Relaxed structures from a DFT study of interstitial Cu at the threading mixed (a+c) dislocation in GaN (P63mc)

They can include metastable forms and reference structures, such as a clean host or a free molecule. Learned potentials proposed many of the starting structures, and made any amorphous part.

The defect in the dipole's cell (CuGa336N336, charge -1), relaxed in r2SCAN:
673
Lattice="19.2073 -19.3712 2.4399 18.9034 19.3712 -3.2153 0 0 10.3674" pbc="T T T"
N 21.734 9.211 -1.76
N 17.036 11.956 -1.785
N 23.368 11.992 -1.772
N 20.221 11.971 -1.714
N 15.752 14.795 -1.692
N 18.853 14.751 -1.594
N 21.984 14.758 -1.6
Ga 28.048 7.45 -1.522
Ga 13.747 10.075 -1.471
Ga 26.464 10.163 -1.37
N 20.666 17.539 -1.387
N 17.5 17.567 -1.375
Ga 15.322 7.255 -1.34
Ga 26.616 4.723 -1.16
Ga 24.92 7.426 -1.211
Ga 16.937 10.09 -1.215
Ga 23.32 10.157 -1.166
Ga 15.435 12.92 -1.208
Ga 24.963 12.917 -1.168
Ga 18.564 7.336 -1.118
Ga 21.766 7.387 -1.081
Ga 20.144 10.123 -1.115
Ga 18.635 12.887 -1.065
Ga 21.813 12.905 -1.054
Ga 23.496 4.659 -0.963
Ga 28.574 2.093 -0.859
Ga 20.328 4.61 -0.921
Ga 17.306 15.683 -0.909
Ga 20.437 15.672 -0.886
Ga 25.407 1.949 -0.757
Ga 22.266 1.875 -0.673
Ga 19.115 18.453 -0.666
Ga 35.337 0.959 -0.606
Ga 32.193 1.235 -0.632
Ga 19.116 1.825 -0.643
N 32.572 4.777 -0.385
N 7.086 4.65 -0.263
Ga 12.841 0.541 -0.124
Ga 34.165 3.765 -0.12
N 10.36 4.581 -0.089
Ga 9.882 0.847 0.045
N 8.869 7.405 -0.043
Ga 3.578 0.924 0.077
Ga 6.739 0.919 0.059
N 10.54 10.209 0.142
N 29.554 4.805 0.239
Ga 16.77 -3.8 0.301
Ga 5.45 3.703 0.28
N 12.129 7.314 0.263
Ga 8.658 3.672 0.35
N 13.738 4.394 0.44
N 27.986 7.475 0.418
Ga 7.215 6.481 0.467
N 13.775 10.106 0.505
N 32.088 -4.699 0.649
Ga 11.93 3.578 0.58
N 15.349 7.249 0.632
N 26.417 10.186 0.574
N 12.202 -4.773 0.725
Ga 31.185 4.077 0.694
Ga 10.431 6.42 0.67
N 24.895 7.423 0.735
Ga 15.395 -6.591 0.824
N 26.588 4.7 0.782
N 18.576 7.319 0.844
N 16.949 10.096 0.751
N 20.138 10.129 0.842
N 23.294 10.168 0.784
N 15.435 12.934 0.769
N 24.915 12.95 0.78
N 10.651 -7.438 0.883
N 17.121 4.493 0.933
Ga 29.611 6.605 0.867
N 21.763 7.377 0.872
Ga 12.096 9.198 0.926
N 18.621 12.908 0.896
N 21.782 12.929 0.899
Ga 31.498 -6.487 0.952
N 20.349 4.581 1.038
N 23.503 4.636 0.987
N 33.529 -1.702 1.065
N 28.628 2.018 1.093
Ga 13.681 6.283 1.058
Ga 28.028 9.274 1.055
N 17.253 15.72 1.053
N 20.39 15.708 1.069
N 7.568 -7.387 1.242
Ga 13.842 -4.059 1.183
N 25.436 1.912 1.2
Ga 13.788 11.953 1.23
Ga 12.282 -6.585 1.332
N 9.238 -4.666 1.275
N 30.28 -0.527 1.339
N 32.24 1.301 1.31
N 15.987 1.644 1.344
N 19.138 1.782 1.314
N 22.291 1.844 1.283
Ga 26.507 6.537 1.295
Ga 15.317 9.131 1.255
Ga 24.893 9.25 1.343
N 19.077 18.494 1.288
N 35.369 1.017 1.354
Ga 28.193 3.844 1.365
Ga 16.966 6.382 1.428
Ga 18.539 9.183 1.444
Ga 16.992 11.954 1.43
Ga 10.702 -9.242 1.495
N 6.19 -4.607 1.514
Cu 30.652 -3.935 1.518
Ga 33.443 -3.607 1.453
N 24.16 -0.903 1.545
N 27.239 -0.758 1.474
Ga 23.374 6.486 1.51
Ga 21.736 9.222 1.473
Ga 20.197 11.967 1.514
Ga 23.367 11.99 1.463
N 28.969 -3.36 1.631
N 11.199 -1.983 1.567
N 21.026 -0.957 1.616
Ga 15.571 3.519 1.577
Ga 25.118 3.758 1.643
Ga 20.198 6.445 1.555
Ga 18.794 14.734 1.643
Ga 21.953 14.745 1.636
Ga 15.628 14.762 1.577
N 8.069 -1.846 1.698
N 14.743 -1.365 1.695
N 17.866 -1.053 1.701
Ga 18.795 3.65 1.735
Ga 21.982 3.704 1.744
Ga 9.178 -6.504 1.785
N 26.077 -3.653 1.848
N 4.919 -1.827 1.787
Ga 35.166 -0.865 1.796
N 12.82 0.574 1.806
N 34.142 3.848 1.815
Ga 17.469 17.533 1.849
Ga 20.634 17.516 1.842
Ga 10.838 -3.822 1.854
N 22.945 -3.703 1.876
Ga 32.097 -0.645 1.867
Ga 27.094 1.095 1.907
N 19.825 -3.748 1.984
N 3.608 0.948 2.032
N 6.765 0.946 2.014
N 9.896 0.889 1.996
Ga 20.773 0.915 2.042
Ga 23.926 0.965 1.981
Ga 30.345 1.438 1.957
N 23.075 -14.722 2.137
N 24.796 -6.463 2.113
Ga 7.787 -3.705 2.149
Ga 28.897 -1.562 2.144
Ga 17.643 0.834 2.087
Ga 33.843 1.989 2.128
N 19.902 -14.726 2.202
N 23.264 -9.23 2.243
N 21.604 -6.492 2.154
N 16.745 -3.882 2.237
Ga 14.641 0.581 2.245
N 5.477 3.727 2.238
N 21.63 -11.984 2.269
N 24.831 -11.964 2.257
N 20.087 -9.255 2.345
N 26.491 -9.193 2.311
N 28.062 -6.392 2.255
Ga 4.671 -3.687 2.283
Ga 22.657 -1.833 2.318
Ga 25.797 -1.77 2.252
N 8.689 3.707 2.313
N 16.782 -14.669 2.388
N 18.474 -11.977 2.43
N 18.461 -6.543 2.352
Ga 19.514 -1.882 2.406
Ga 12.869 -1.394 2.405
Ga 9.71 -0.997 2.396
N 7.239 6.499 2.428
Ga 16.367 -2.037 2.519
Ga 3.371 -0.918 2.521
Ga 6.535 -0.923 2.472
N 11.959 3.604 2.536
N 31.069 3.767 2.506
Ga 19.616 -18.454 2.555
N 16.936 -9.263 2.61
Ga 21.438 -4.626 2.645
Ga 24.571 -4.582 2.58
Ga 27.764 -4.474 2.592
N 10.466 6.439 2.636
Ga 21.481 -15.683 2.74
N 15.338 -11.942 2.747
Ga 11.559 1.708 2.726
Ga 8.388 1.827 2.743
Ga 5.221 1.859 2.733
Ga 18.338 -15.686 2.849
Ga 23.226 -7.371 2.807
N 15.336 -6.564 2.762
Ga 18.359 -4.689 2.834
Ga 2.055 1.849 2.758
N 29.549 6.543 2.804
Ga 20.064 -12.924 2.944
Ga 23.227 -12.902 2.858
Ga 21.695 -10.155 2.927
Ga 24.878 -10.114 2.903
Ga 20.078 -7.416 2.928
Ga 26.444 -7.308 2.85
N 31.458 -6.458 2.913
Ga 32.676 4.676 2.859
N 12.125 9.204 2.899
N 13.79 -9.243 3.005
N 13.721 -3.777 3.001
Ga 7.105 4.627 2.959
N 13.737 6.298 3.036
N 27.978 9.245 2.995
Ga 18.55 -10.171 3.11
Ga 28.091 -10.098 3.053
Ga 10.361 4.543 3.124
Ga 16.939 -12.898 3.176
N 12.21 -11.897 3.189
Ga 16.963 -7.448 3.223
Ga 29.706 -7.27 3.203
N 26.452 6.494 3.238
Ga 8.855 7.4 3.175
N 15.334 9.155 3.224
N 13.761 12.043 3.192
N 12.218 -6.527 3.272
Ga 15.306 -4.727 3.32
N 28.096 3.75 3.304
N 24.864 9.235 3.289
Ga 15.415 -10.152 3.441
N 10.645 -9.207 3.436
N 33.368 -3.548 3.392
N 16.989 6.372 3.392
N 18.549 9.186 3.404
N 21.729 9.214 3.425
Ga 10.498 10.225 3.358
N 16.999 11.98 3.397
N 23.361 11.994 3.412
N 15.531 3.521 3.523
Ga 29.7 4.743 3.484
N 20.187 6.425 3.51
N 23.341 6.456 3.459
Ga 12.083 7.308 3.472
N 20.204 11.979 3.471
N 15.539 14.824 3.533
Ga 13.834 -12.811 3.588
Ga 31.747 -4.596 3.619
N 25.058 3.701 3.588
N 18.78 14.761 3.6
N 21.958 14.761 3.588
Ga 13.841 -7.451 3.666
N 9.116 -6.461 3.728
N 18.759 3.621 3.693
N 21.936 3.662 3.697
Ga 13.764 4.422 3.671
Ga 28.048 7.448 3.662
Ga 13.703 10.144 3.722
N 10.74 -3.737 3.789
N 35.141 -0.825 3.753
N 32.099 -0.625 3.805
Ga 15.31 7.28 3.844
Ga 26.463 10.162 3.814
N 20.652 17.537 3.798
N 17.471 17.565 3.806
Ga 12.272 -10.112 3.863
N 23.871 0.912 3.936
N 27.052 1.012 3.862
N 30.284 1.331 3.894
Ga 12.352 -4.729 3.972
N 17.596 0.791 4.037
N 20.721 0.866 3.995
Ga 26.618 4.718 4.024
Ga 24.92 7.425 3.973
Ga 16.922 10.106 3.97
Ga 23.316 10.158 4.018
Ga 15.388 12.93 3.995
Ga 24.958 12.916 4.016
Ga 10.717 -7.419 4.128
N 7.719 -3.654 4.094
N 28.917 -1.723 4.111
N 33.842 2.068 4.078
Ga 17.08 4.55 4.146
Ga 18.559 7.343 4.066
Ga 21.764 7.388 4.103
Ga 20.137 10.128 4.07
Ga 18.612 12.892 4.124
Ga 21.803 12.906 4.131
N 4.615 -3.646 4.234
N 25.765 -1.83 4.206
N 14.604 0.551 4.177
Ga 23.5 4.655 4.221
N 22.61 -1.886 4.271
Ga 33.505 -1.757 4.302
N 12.815 -1.322 4.34
Ga 28.587 2.081 4.328
Ga 20.328 4.612 4.263
Ga 17.198 15.69 4.274
Ga 20.399 15.672 4.299
N 19.463 -1.939 4.36
N 6.478 -0.876 4.428
N 9.651 -0.944 4.355
Ga 25.424 1.931 4.428
N 19.646 -18.42 4.512
Ga 7.593 -7.387 4.484
Ga 9.267 -4.692 4.52
N 24.559 -4.626 4.533
N 16.364 -2.117 4.468
N 3.323 -0.876 4.476
Ga 32.197 1.222 4.547
Ga 19.118 1.826 4.54
Ga 22.272 1.872 4.511
Ga 19.096 18.447 4.518
N 21.389 -4.671 4.594
N 27.816 -4.556 4.553
Ga 30.296 -0.543 4.591
Ga 35.344 0.96 4.581
Ga 15.969 1.721 4.567
N 21.501 -15.659 4.693
Ga 27.29 -0.78 4.708
N 11.497 1.792 4.683
N 2.009 1.89 4.712
N 5.179 1.899 4.687
N 8.35 1.875 4.699
N 18.347 -15.65 4.798
N 23.236 -12.888 4.813
N 23.198 -7.392 4.763
N 26.434 -7.337 4.817
N 18.28 -4.749 4.777
Ga 6.18 -4.622 4.753
Ga 11.147 -2.071 4.801
Ga 21.017 -0.921 4.845
Ga 24.166 -0.877 4.779
N 32.571 4.776 4.797
N 20.057 -12.907 4.893
N 21.678 -10.155 4.878
N 24.881 -10.117 4.862
N 20.027 -7.439 4.875
Ga 8.037 -1.879 4.926
Ga 14.719 -1.282 4.934
Ga 17.854 -0.992 4.924
N 7.087 4.652 4.921
N 28.118 -10.097 5.021
Ga 4.889 -1.849 5.016
N 16.91 -12.874 5.118
N 18.513 -10.172 5.055
Ga 22.953 -3.673 5.106
Ga 26.129 -3.62 5.067
Ga 12.842 0.542 5.06
Ga 34.164 3.763 5.063
N 10.361 4.584 5.095
N 8.87 7.412 5.143
N 16.891 -7.48 5.165
N 29.732 -7.265 5.174
Ga 19.824 -3.709 5.219
Ga 29.303 -3.463 5.199
Ga 9.883 0.847 5.229
Ga 6.74 0.919 5.243
Ga 18.099 -17.514 5.266
Ga 24.783 -6.425 5.342
N 15.185 -4.82 5.256
Ga 3.58 0.924 5.261
N 10.544 10.232 5.333
Ga 19.954 -14.76 5.436
Ga 23.11 -14.746 5.366
N 15.358 -10.168 5.382
Ga 21.606 -6.463 5.386
N 29.555 4.806 5.421
N 12.129 7.323 5.446
N 13.769 -12.848 5.527
Ga 21.66 -11.992 5.502
Ga 24.841 -11.967 5.482
Ga 23.271 -9.213 5.473
Ga 26.474 -9.175 5.533
Ga 28.017 -6.365 5.477
N 31.427 -4.403 5.482
Ga 16.772 -3.8 5.484
Ga 5.451 3.705 5.464
Ga 8.659 3.674 5.534
Ga 16.855 -14.722 5.628
Ga 20.115 -9.244 5.582
N 13.764 -7.486 5.605
Ga 18.484 -6.514 5.593
N 13.736 4.4 5.622
N 27.986 7.476 5.601
Ga 18.525 -11.996 5.669
Ga 7.217 6.485 5.651
N 13.753 10.151 5.685
N 12.208 -10.14 5.802
Ga 11.93 3.58 5.763
N 15.342 7.266 5.813
N 26.417 10.187 5.757
Ga 16.984 -9.274 5.852
N 12.201 -4.774 5.909
Ga 31.186 4.077 5.88
Ga 10.432 6.424 5.852
N 24.894 7.425 5.918
N 16.943 10.109 5.933
Ga 15.404 -11.981 5.989
Ga 15.394 -6.592 6.008
N 26.585 4.704 5.964
N 18.573 7.324 6.027
N 20.134 10.132 6.025
N 23.292 10.17 5.968
N 24.914 12.95 5.964
N 15.426 12.953 5.956
N 10.65 -7.439 6.067
Ga 31.319 -6.26 6.093
N 17.118 4.498 6.115
Ga 29.611 6.606 6.05
N 21.761 7.379 6.055
Ga 12.095 9.211 6.109
N 18.611 12.912 6.082
N 21.778 12.93 6.083
Ga 13.848 -9.276 6.249
N 20.347 4.583 6.221
N 23.501 4.639 6.169
Ga 13.68 6.289 6.241
Ga 28.028 9.274 6.239
N 17.202 15.728 6.223
N 33.477 -1.7 6.259
N 28.624 2.028 6.277
N 20.371 15.708 6.251
Ga 12.278 -11.939 6.433
N 7.565 -7.387 6.427
Ga 13.842 -4.06 6.366
N 25.433 1.917 6.38
Ga 15.305 9.155 6.43
Ga 13.74 12.035 6.362
Ga 12.281 -6.586 6.516
N 9.234 -4.666 6.459
N 30.267 -0.507 6.516
N 35.357 1.01 6.541
N 32.23 1.323 6.488
N 15.987 1.645 6.527
N 19.137 1.784 6.497
N 22.29 1.846 6.466
Ga 28.191 3.852 6.547
Ga 26.506 6.54 6.478
Ga 24.892 9.251 6.527
N 19.065 18.492 6.472
Ga 33.091 -3.594 6.584
N 27.236 -0.752 6.638
Ga 16.962 6.389 6.609
Ga 18.533 9.189 6.626
Ga 16.977 11.967 6.619
Ga 23.364 11.991 6.647
Ga 10.701 -9.243 6.678
N 6.181 -4.606 6.7
N 24.161 -0.901 6.729
Ga 20.195 6.448 6.738
Ga 23.372 6.488 6.692
Ga 21.733 9.224 6.656
Ga 20.191 11.972 6.698
Ga 15.53 14.793 6.715
N 11.198 -1.984 6.75
N 21.026 -0.956 6.799
Ga 15.572 3.52 6.761
Ga 25.115 3.761 6.823
Ga 18.76 14.743 6.816
Ga 21.941 14.747 6.816
N 8.065 -1.846 6.882
N 14.743 -1.364 6.879
N 17.867 -1.052 6.884
Ga 18.794 3.653 6.917
Ga 21.981 3.705 6.926
Ga 9.176 -6.505 6.969
Ga 10.836 -3.822 7.038
N 26.062 -3.65 7.01
N 29.084 -3.381 7.022
N 4.912 -1.828 6.971
Ga 35.135 -0.878 6.984
N 12.82 0.573 6.989
N 34.142 3.852 6.998
Ga 17.451 17.531 7.03
Ga 20.626 17.515 7.023
N 22.943 -3.703 7.058
Ga 32.074 -0.616 7.057
Ga 27.088 1.094 7.08
Ga 30.333 1.449 7.141
N 18.055 -17.464 7.221
N 19.824 -3.747 7.167
N 3.604 0.946 7.216
N 6.763 0.945 7.198
N 9.895 0.887 7.18
Ga 20.772 0.916 7.225
Ga 23.925 0.967 7.164
N 23.075 -14.721 7.32
N 21.603 -6.492 7.338
N 24.795 -6.462 7.301
Ga 7.782 -3.705 7.333
Ga 28.892 -1.56 7.325
Ga 17.642 0.835 7.271
Ga 33.838 1.995 7.311
N 19.903 -14.726 7.386
N 24.831 -11.963 7.44
N 23.264 -9.23 7.427
N 28.051 -6.403 7.439
N 16.745 -3.882 7.42
Ga 25.802 -1.769 7.43
Ga 14.641 0.581 7.428
N 5.476 3.726 7.422
N 21.63 -11.984 7.453
N 20.087 -9.255 7.529
N 26.488 -9.192 7.495
N 18.461 -6.543 7.536
Ga 4.657 -3.688 7.468
Ga 22.657 -1.833 7.499
N 8.688 3.705 7.497
N 16.782 -14.67 7.571
N 18.474 -11.978 7.613
Ga 19.514 -1.882 7.589
Ga 12.869 -1.395 7.588
Ga 9.708 -0.998 7.58
N 7.239 6.499 7.611
Ga 19.62 -18.453 7.741
Ga 27.748 -4.481 7.739
Ga 16.367 -2.036 7.703
Ga 3.362 -0.92 7.705
Ga 6.531 -0.925 7.656
N 11.959 3.601 7.72
N 31.068 3.778 7.692
N 16.936 -9.263 7.794
Ga 21.436 -4.625 7.828
Ga 24.568 -4.58 7.764
N 10.466 6.434 7.819
Ga 21.482 -15.683 7.924
N 15.338 -11.943 7.931
N 15.336 -6.564 7.946
Ga 11.558 1.706 7.909
Ga 2.05 1.847 7.941
Ga 8.386 1.826 7.926
Ga 5.218 1.857 7.916
Ga 18.339 -15.685 8.033
Ga 23.227 -12.902 8.042
Ga 23.226 -7.371 7.992
Ga 26.445 -7.308 8.045
Ga 18.359 -4.689 8.018
Ga 32.676 4.68 8.045
N 29.549 6.547 7.987
Ga 20.064 -12.924 8.128
Ga 21.695 -10.155 8.111
Ga 24.878 -10.114 8.088
Ga 20.077 -7.416 8.112
N 31.416 -6.26 8.08
Ga 7.104 4.626 8.142
N 12.134 9.186 8.084
Ga 28.096 -10.086 8.236
N 13.79 -9.243 8.189
N 13.72 -3.777 8.183
N 13.74 6.288 8.22
N 27.979 9.247 8.178
Ga 18.55 -10.172 8.294
Ga 10.36 4.539 8.306
N 13.872 11.917 8.331
Ga 16.938 -12.899 8.36
N 12.21 -11.896 8.373
Ga 16.963 -7.448 8.406
Ga 29.733 -7.221 8.376
N 26.452 6.498 8.421
Ga 8.856 7.398 8.357
N 15.367 9.112 8.4
N 12.218 -6.527 8.456
Ga 15.306 -4.727 8.503
N 28.094 3.761 8.485
N 24.867 9.235 8.472
Ga 10.504 10.216 8.533
Ga 15.415 -10.152 8.625
N 10.645 -9.206 8.619
N 33.17 -3.553 8.562
N 16.999 6.358 8.574
N 23.342 6.458 8.642
N 18.562 9.175 8.586
N 15.532 3.517 8.708
Ga 29.699 4.748 8.668
N 20.191 6.421 8.694
Ga 12.083 7.295 8.655
Ga 13.834 -12.812 8.771
Ga 13.841 -7.45 8.849
N 25.052 3.712 8.769
N 9.116 -6.461 8.912
N 35.119 -0.83 8.936
N 18.761 3.617 8.876
N 21.934 3.664 8.88
Ga 13.763 4.415 8.854
Ga 12.272 -10.112 9.047
N 10.739 -3.737 8.972
N 32.075 -0.601 8.997
N 27.024 1.047 9.039
N 23.861 0.919 9.12
N 30.28 1.361 9.084
Ga 12.352 -4.728 9.156
Ga 31.452 -4.384 9.159
N 17.594 0.791 9.22
N 20.717 0.866 9.178
Ga 10.717 -7.419 9.312
N 7.716 -3.654 9.278
N 28.819 -1.568 9.262
N 33.839 2.073 9.262
Ga 17.084 4.543 9.331
N 4.609 -3.647 9.417
N 25.738 -1.819 9.389
N 14.602 0.551 9.361
N 19.457 -1.939 9.543
N 22.595 -1.886 9.453
Ga 33.466 -1.76 9.468
N 12.814 -1.323 9.523
N 9.649 -0.945 9.539
N 6.476 -0.877 9.611
N 19.639 -18.425 9.696
Ga 7.592 -7.387 9.668
Ga 9.265 -4.692 9.703
N 24.527 -4.624 9.719
N 27.684 -4.557 9.695
N 16.362 -2.118 9.652
N 3.317 -0.877 9.659
N 21.377 -4.673 9.777
Ga 30.272 -0.514 9.779
Ga 15.968 1.719 9.751
N 21.5 -15.661 9.877
N 23.2 -7.393 9.947
Ga 6.176 -4.621 9.935
Ga 29.218 -3.387 9.915
Ga 27.228 -0.725 9.898
N 11.496 1.79 9.867
N 2.006 1.889 9.895
N 5.177 1.898 9.871
N 8.349 1.874 9.883
N 18.346 -15.653 9.983
N 23.237 -12.888 9.997
N 24.884 -10.116 10.046
N 26.448 -7.335 10.011
N 18.275 -4.75 9.961
Ga 11.146 -2.072 9.985
Ga 21.008 -0.92 10.028
Ga 24.145 -0.872 9.959
N 20.057 -12.908 10.077
N 21.679 -10.156 10.062
N 20.027 -7.44 10.059
Ga 8.035 -1.879 10.109
Ga 14.717 -1.283 10.117
Ga 17.85 -0.992 10.108
N 18.514 -10.172 10.238
N 28.123 -10.097 10.204
Ga 4.885 -1.849 10.199
N 16.911 -12.874 10.301
N 16.891 -7.48 10.349
Ga 22.934 -3.672 10.29
Ga 26.089 -3.614 10.258
Ga 18.092 -17.518 10.45
N 29.783 -7.259 10.364
N 15.184 -4.82 10.44
Ga 19.817 -3.709 10.403
Ga 23.109 -14.747 10.549
Ga 24.787 -6.422 10.521
Ga 19.953 -14.762 10.62
N 15.359 -10.167 10.565
Ga 21.606 -6.464 10.568
N 13.77 -12.845 10.71
Ga 21.661 -11.993 10.686
Ga 24.842 -11.967 10.666
Ga 23.273 -9.213 10.656
Ga 26.48 -9.172 10.716
Ga 28.038 -6.329 10.65
Ga 16.855 -14.722 10.811
Ga 20.115 -9.245 10.766
N 13.764 -7.485 10.789
Ga 18.484 -6.515 10.776
Ga 18.526 -11.996 10.852
N 12.209 -10.139 10.985
Ga 16.984 -9.274 11.035
Ga 15.405 -11.98 11.172
Ga 13.848 -9.275 11.432
Ga 12.279 -11.937 11.616
N 18.051 -17.466 12.404
